Relaxed crystal structures

PbGe7O16 (Cmmm), relaxed in r2SCAN:
{"group": "Cmmm", "cell": {"a": 6.38, "b": 6.297, "c": 11.77}, "sites": [["Pb", "2a", 0, 0, 0], ["Ge", "4k", 0, 0, 0.2598], ["Ge", "2d", 0, 0, 0.5], ["Ge", "4l", 0, 0.5, 0.1344], ["Ge", "4l", 0, 0.5, 0.3784], ["O", "4g", 0.3254, 0, 0], ["O", "8n", 0, 0.2036, 0.1432], ["O", "8o", 0.3056, 0, 0.257], ["O", "8n", 0, 0.1931, 0.3798], ["O", "4h", 0.3077, 0, 0.5]]}

BiGaGe10O24 (Cmm2), relaxed in r2SCAN:
{"group": "Cmm2", "cell": {"a": 6.301, "b": 6.308, "c": 17.573}, "sites": [["Bi", "2a", 0, 0, 0.0009], ["Ga", "2b", 0, 0.5, 0.0926], ["Ge", "2a", 0, 0, 0.1775], ["Ge", "2b", 0, 0.5, 0.2556], ["Ge", "2a", 0, 0, 0.3384], ["Ge", "2b", 0, 0.5, 0.4188], ["Ge", "2a", 0, 0, 0.5002], ["Ge", "2b", 0, 0.5, 0.5814], ["Ge", "2a", 0, 0, 0.6622], ["Ge", "2b", 0, 0.5, 0.7442], ["Ge", "2a", 0, 0, 0.824], ["Ge", "2b", 0, 0.5, 0.9079], ["O", "4d", 0.3215, 0, -0.0056], ["O", "4e", 0, 0.1975, 0.094], ["O", "4d", 0.3007, 0, 0.1765], ["O", "4e", 0, 0.1944, 0.2579], ["O", "4d", 0.3068, 0, 0.3386], ["O", "4e", 0, 0.1932, 0.42], ["O", "4d", 0.3069, 0, 0.501], ["O", "4e", 0, 0.1932, 0.5822], ["O", "4d", 0.3069, 0, 0.6635], ["O", "4e", 0, 0.1934, 0.7442], ["O", "4d", 0.3058, 0, 0.8263], ["O", "4e", 0, 0.2006, 0.9043]]}

BiGaGe6O16 (Pmmn), relaxed in r2SCAN:
{"group": "Pmmn", "origin": 1, "cell": {"a": 6.335, "b": 6.348, "c": 11.816}, "sites": [["Bi", "2a", 0, 0, 0.0022], ["Ge", "2a", 0, 0, 0.2598], ["Ge", "2a", 0, 0, 0.4991], ["Ge", "2a", 0, 0, 0.737], ["Ga", "2b", 0, 0.5, 0.1359], ["Ge", "2b", 0, 0.5, 0.3772], ["Ge", "2b", 0, 0.5, 0.6198], ["Ge", "2b", 0, 0.5, 0.8637], ["O", "4f", 0.3216, 0, 0.0062], ["O", "4f", 0.3074, 0, 0.2571], ["O", "4f", 0.3074, 0, 0.5001], ["O", "4f", 0.3, 0, 0.7392], ["O", "4e", 0, 0.1978, 0.1413], ["O", "4e", 0, 0.1922, 0.3788], ["O", "4e", 0, 0.1947, 0.6187], ["O", "4e", 0, 0.1997, 0.8604]]}

BiAlGe6O16 (Pmmn), relaxed in r2SCAN:
{"group": "Pmmn", "origin": 1, "cell": {"a": 6.313, "b": 6.32, "c": 11.742}, "sites": [["Bi", "2a", 0, 0, 0.0028], ["Ge", "2a", 0, 0, 0.2587], ["Ge", "2a", 0, 0, 0.4993], ["Ge", "2a", 0, 0, 0.7387], ["Al", "2b", 0, 0.5, 0.1356], ["Ge", "2b", 0, 0.5, 0.3751], ["Ge", "2b", 0, 0.5, 0.6203], ["Ge", "2b", 0, 0.5, 0.8661], ["O", "4f", 0.3233, 0, 0.0015], ["O", "4f", 0.3068, 0, 0.2557], ["O", "4f", 0.3071, 0, 0.5007], ["O", "4f", 0.3027, 0, 0.744], ["O", "4e", 0, 0.2025, 0.1406], ["O", "4e", 0, 0.1927, 0.3783], ["O", "4e", 0, 0.1947, 0.6198], ["O", "4e", 0, 0.201, 0.8615]]}

BiGaGe6O16 (P-1), relaxed in r2SCAN:
{"group": "P-1", "cell": {"a": 5.342, "b": 4.499, "c": 9.933, "alpha": 89.89, "beta": 96.44, "gamma": 90.21}, "sites": [["Bi", "1a", 0, 0, 0], ["Ga", "1e", 0.5, 0.5, 0], ["Ge", "2i", 0.7407, -0.0027, 0.2587], ["Ge", "2i", 0.2573, 0.5053, 0.2598], ["Ge", "1f", 0.5, 0, 0.5], ["Ge", "1g", 0, 0.5, 0.5], ["O", "2i", 0.2213, 0.3397, 0.0847], ["O", "2i", 0.9794, 0.3083, 0.3313], ["O", "2i", 0.7291, 0.3071, 0.5719], ["O", "2i", 0.4891, 0.2934, 0.818], ["O", "2i", 0.7079, 0.1886, 0.0893], ["O", "2i", 0.4766, 0.1958, 0.3316], ["O", "2i", 0.2325, 0.1907, 0.5728], ["O", "2i", 0.9873, 0.2007, 0.8091]]}

BiGaGe7O18 (P42nm), relaxed in r2SCAN:
{"group": "P4_2nm", "cell": {"a": 4.474, "c": 26.523}, "sites": [["Bi", "2a", 0, 0, 0.0005], ["Ge", "2a", 0, 0, 0.1172], ["Ge", "2a", 0, 0, 0.2237], ["Ge", "2a", 0, 0, 0.331], ["Ge", "2a", 0, 0, 0.4392], ["Ga", "2a", 0, 0, 0.5609], ["Ge", "2a", 0, 0, 0.6686], ["Ge", "2a", 0, 0, 0.7764], ["Ge", "2a", 0, 0, 0.8835], ["O", "4c", 0.3213, 0.3213, -0.0035], ["O", "4c", 0.3009, 0.3009, 0.1166], ["O", "4c", 0.3071, 0.3071, 0.2237], ["O", "4c", 0.3069, 0.3069, 0.331], ["O", "4c", 0.2996, 0.2996, 0.4368], ["O", "4c", 0.3028, 0.3028, 0.5623], ["O", "4c", 0.3059, 0.3059, 0.6706], ["O", "4c", 0.3072, 0.3072, 0.7778], ["O", "4c", 0.3061, 0.3061, 0.8854]]}

BiGaGe7O18 (P-1), relaxed in r2SCAN:
{"group": "P-1", "cell": {"a": 5.333, "b": 4.489, "c": 22.204, "alpha": 89.93, "beta": 86.07, "gamma": 90.18}, "sites": [["Ge", "1a", 0, 0, 0], ["Ge", "1e", 0.5, 0.5, 0], ["Ge", "2i", 0.6778, 0.0025, 0.1076], ["Ge", "2i", 0.162, 0.4946, 0.1072], ["Bi", "2i", 0.3316, 0.0003, 0.2232], ["Ga", "2i", 0.8317, 0.5, 0.223], ["Ge", "2i", 0.9852, 0.9975, 0.3386], ["Ge", "2i", 0.502, 0.5064, 0.3391], ["Ge", "2i", 0.6637, 0.002, 0.4467], ["Ge", "2i", 0.163, 0.4986, 0.4456], ["O", "2i", 0.205, 0.3068, 0.0321], ["O", "2i", 0.7079, 0.1911, 0.0325], ["O", "2i", 0.882, 0.2932, 0.1419], ["O", "2i", 0.3832, 0.2008, 0.138], ["O", "2i", 0.5248, 0.3397, 0.2611], ["O", "2i", 0.0092, 0.1891, 0.263], ["O", "2i", 0.1993, 0.3079, 0.3706], ["O", "2i", 0.6971, 0.1972, 0.3714], ["O", "2i", 0.8691, 0.3097, 0.4791], ["O", "2i", 0.3692, 0.191, 0.4786], ["O", "2i", 0.5417, 0.3067, 0.586], ["O", "2i", 0.0443, 0.1899, 0.5862], ["O", "2i", 0.2185, 0.2926, 0.6957], ["O", "2i", 0.7198, 0.2006, 0.6917], ["O", "2i", 0.8609, 0.3396, 0.8147], ["O", "2i", 0.3461, 0.1888, 0.8168], ["O", "2i", 0.5361, 0.308, 0.9247], ["O", "2i", 0.0333, 0.1961, 0.9249]]}

BiGaGe7O18 (P-421m), relaxed in r2SCAN:
{"group": "P-42_1m", "cell": {"a": 4.471, "c": 26.605}, "sites": [["Bi", "2c", 0, 0.5, 0.0356], ["Ge", "2c", 0, 0.5, 0.153], ["Ge", "2c", 0, 0.5, 0.2594], ["Ge", "2c", 0, 0.5, 0.3663], ["Ge", "2c", 0, 0.5, 0.4733], ["Ge", "2c", 0, 0.5, 0.5803], ["Ge", "2c", 0, 0.5, 0.6875], ["Ge", "2c", 0, 0.5, 0.7949], ["Ga", "2c", 0, 0.5, 0.9019], ["O", "4e", 0.3175, 0.8175, 0.0331], ["O", "4e", 0.3005, 0.8005, 0.1524], ["O", "4e", 0.3071, 0.8071, 0.2591], ["O", "4e", 0.3072, 0.8072, 0.3662], ["O", "4e", 0.3072, 0.8072, 0.4732], ["O", "4e", 0.3072, 0.8072, 0.5802], ["O", "4e", 0.3071, 0.8071, 0.6872], ["O", "4e", 0.3058, 0.8058, 0.7942], ["O", "4e", 0.3023, 0.8023, 0.9027]]}
